Relaxed point defects in CdMgTe2 (I-42d)

Each is one defect in a periodic cell, named by the atoms that it adds and removes. Nearby atoms may have rearranged, and its site needn't be the most stable one. Unless it was free, the lattice is the bulk crystal's, which may come from another functional.

Sb in place of one Te atom (Cd12Mg12SbTe23, charge +1), relaxed in r2SCAN+rVV10:
48
Lattice="3.2358 -9.7073 -6.4884 3.2358 9.7073 -6.4884 9.7073 -3.2358 6.4884" pbc="T T T"
Cd 6.492 -3.212 -9.808
Te 4.716 -4.777 -8.305
Te 8.05 -1.505 -8.177
Te 4.879 1.582 -8.137
Mg 6.285 -6.61 -7.068
Cd 10.035 -2.867 -6.848
Mg 6.457 0.029 -6.47
Mg 6.455 6.57 -6.31
Mg 13.038 -0.026 -6.237
Te 4.916 -1.724 -4.974
Te 14.598 -4.741 -4.908
Te 8.065 1.616 -4.872
Te 4.863 4.84 -4.877
Sb 5.348 -7.636 -4.669
Te 7.417 -5.535 -4.68
Te 11.335 -1.643 -4.741
Cd 3.288 -0.045 -3.425
Mg 6.495 3.257 -3.312
Cd 9.614 -6.652 -3.187
Mg 6.304 -3.372 -3.214
Mg 12.963 -3.277 -3.197
Cd 9.623 0.022 -3.172
Mg 12.966 3.24 -3.177
Mg 6.6 -9.581 -3.125
Cd 3.392 -6.424 -3.129
Te 4.928 1.567 -1.798
Te 11.243 -4.865 -1.714
Te 8.022 -1.763 -1.701
Te 11.327 -11.137 -1.623
Te 1.738 -1.632 -1.634
Te 11.298 1.673 -1.601
Te 8.124 4.796 -1.642
Te 4.811 -4.739 -1.363
Te 8.177 -8.197 -1.34
Mg 9.687 -3.26 -0.063
Cd 6.45 -0.074 -0.06
Cd 12.943 -0.018 -0.051
Cd 12.821 -6.494 -0.028
Mg 9.741 3.271 0.048
Cd 6.525 -6.422 0.097
Te 11.271 -1.644 1.547
Te 8.052 1.641 1.521
Te 8.206 -4.816 1.695
Te 4.85 -1.548 1.73
Te 11.359 -8.07 1.77
Mg 9.67 0.028 3.073
Cd 6.53 -3.203 3.257
Cd 9.591 -3.326 6.155

Sb in place of one Te atom (Cd12Mg12SbTe23, charge +3), loosely relaxed in r2SCAN+rVV10:
48
Lattice="3.2358 -9.7073 -6.4884 3.2358 9.7073 -6.4884 9.7073 -3.2358 6.4884" pbc="T T T"
Cd 6.824 -2.858 -10.184
Mg 10.109 -0.487 -9.337
Cd 6.862 3.385 -9.155
Te 4.928 1.64 -8.171
Te 8.029 -1.665 -8.014
Te 4.56 -5.432 -7.556
Mg 7.075 -6.194 -6.759
Cd 15.679 -3.051 -6.725
Mg 6.395 0.013 -6.476
Cd 9.792 -3.315 -6.449
Cd 9.698 3.225 -6.36
Mg 6.297 6.557 -6.444
Sb 3.552 -6.998 -5.367
Te 14.445 -4.814 -4.926
Te 11.382 -1.584 -4.94
Te 8.038 1.556 -4.892
Te 4.887 4.748 -4.873
Te 4.88 -1.629 -4.828
Te 8.15 -4.825 -4.736
Cd 9.625 6.161 -3.502
Mg 12.968 -3.137 -3.295
Cd 9.717 -0.036 -3.287
Mg 6.501 3.135 -3.251
Cd 9.868 -6.51 -3.246
Mg 6.538 -3.148 -3.239
Cd 3.194 -0.033 -3.223
Mg 13.008 3.231 -3.028
Te 10.888 -11.258 -1.966
Te 7.921 -7.954 -1.781
Te 11.42 -4.778 -1.676
Te 8.066 4.734 -1.655
Te 8.18 -1.664 -1.608
Te 4.953 1.502 -1.634
Te 11.33 1.597 -1.648
Te 1.494 -1.452 -1.475
Te 5.041 -4.497 -1.336
Mg 9.465 -9.635 -0.214
Mg 9.723 3.182 -0.074
Mg 9.768 -3.274 -0.03
Cd 12.898 -0.043 -0.029
Cd 12.866 -6.349 0.082
Cd 6.623 -0.04 0.061
Te 11.203 -8.242 1.49
Te 4.822 -1.669 1.537
Te 8.337 -5.02 1.598
Te 11.317 -1.671 1.617
Te 8.251 1.608 1.641
Mg 9.637 -0.19 3.204

Sb in place of one Te atom (Cd12Mg12SbTe23, charge +2, atomic moments summing to 0.5 μB), loosely relaxed in r2SCAN+rVV10:
48
Lattice="3.2358 -9.7073 -6.4884 3.2358 9.7073 -6.4884 9.7073 -3.2358 6.4884" pbc="T T T"
Cd 6.497 -3.222 -9.848
Mg 9.788 0.116 -9.489
Cd 6.539 3.317 -9.398
Te 4.708 -4.771 -8.351
Te 8.014 -1.536 -8.153
Te 4.845 1.53 -8.095
Mg 6.344 -6.535 -7.142
Cd 10.052 -2.859 -6.852
Mg 6.466 0.016 -6.43
Cd 9.794 3.271 -6.317
Mg 6.442 6.572 -6.316
Mg 13.042 -0.064 -6.248
Te 4.915 -1.734 -4.96
Te 14.588 -4.751 -4.915
Te 8.065 1.613 -4.855
Te 4.875 4.829 -4.89
Sb 5.352 -7.522 -4.693
Te 7.437 -5.537 -4.702
Te 11.327 -1.636 -4.739
Cd 3.274 -0.043 -3.438
Mg 6.497 3.26 -3.306
Cd 9.668 -6.682 -3.165
Mg 6.324 -3.345 -3.211
Mg 12.942 -3.29 -3.226
Cd 9.627 0.026 -3.161
Mg 13.009 3.196 -3.194
Te 4.925 1.551 -1.814
Te 11.319 -11.135 -1.655
Te 11.245 -4.865 -1.706
Te 8.03 -1.764 -1.692
Te 1.747 -1.652 -1.66
Te 8.126 4.814 -1.663
Te 11.313 1.674 -1.615
Te 8.189 -8.18 -1.325
Te 4.883 -4.734 -1.329
Cd 12.863 -6.48 -0.058
Mg 9.681 -3.272 -0.058
Cd 6.455 -0.07 -0.075
Cd 12.916 -0.006 -0.031
Mg 9.745 3.282 0.02
Te 11.261 -1.652 1.539
Te 8.047 1.651 1.488
Te 11.445 -8.137 1.735
Te 8.219 -4.807 1.732
Te 4.777 -1.465 1.718
Mg 9.657 0.026 3.043
Cd 6.489 -3.161 3.233
Cd 9.5 -3.423 6.058
